Relaxed surfaces of Nb2Te (C2/m)

Miller indices refer to the conventional cell with roughly a = 14.6 Å, b = 3.6 Å, c = 10.4 Å, beta = 111.4°. A slab's termination, or an adsorbate's site, needn't be the most stable one. Unless it was free, the lattice is the bulk crystal's, which may come from another functional.

A (001) slab (16 Nb and 8 Te atoms), relaxed in r2SCAN:
24
Lattice="3.5784 0 0 -1.7892 7.2902 0 0 0 31.2524" pbc="T T F"
Te 0 4.309 7.311
Te 1.789 1.288 7.66
Nb 1.789 6.408 7.698
Nb 1.789 3.594 9.677
Nb 0 6.135 9.687
Nb 0 1.258 9.894
Nb 1.789 6.09 11.749
Nb 1.789 1.18 12.042
Nb 0 3.689 12.007
Te 0 6.029 13.9
Nb 0 0.901 14.27
Te 1.789 3.048 14.28
Te 0 0.006 16.973
Nb 1.789 2.153 16.982
Te 0 4.315 17.353
Nb 0 1.874 19.21
Nb 0 6.655 19.245
Nb 1.789 4.254 19.503
Nb 1.789 1.796 21.359
Nb 0 4.209 21.566
Nb 1.789 6.751 21.576
Te 0 1.766 23.592
Nb 1.789 3.936 23.554
Te 0 6.035 23.942
